Relaxed crystal structures

AcCoO3 (Imma), relaxed in r2SCAN+U:
{"group": "Imma", "cell": {"a": 5.528, "b": 7.863, "c": 5.554}, "sites": [["Co", "4a", 0, 0, 0], ["Ac", "4e", 0, 0.25, 0.499], ["O", "4e", 0, 0.25, 0.0151], ["O", "8g", 0.25, 0.5085, 0.25]]}

LiCoO2 (R-3m), no spin, relaxed in r2SCAN+U:
{"group": "R-3m", "cell": {"a": 2.807, "c": 14.002}, "sites": [["Li", "3a", 0, 0, 0], ["Co", "3b", 0, 0, 0.5], ["O", "6c", 0, 0, 0.2398]]}
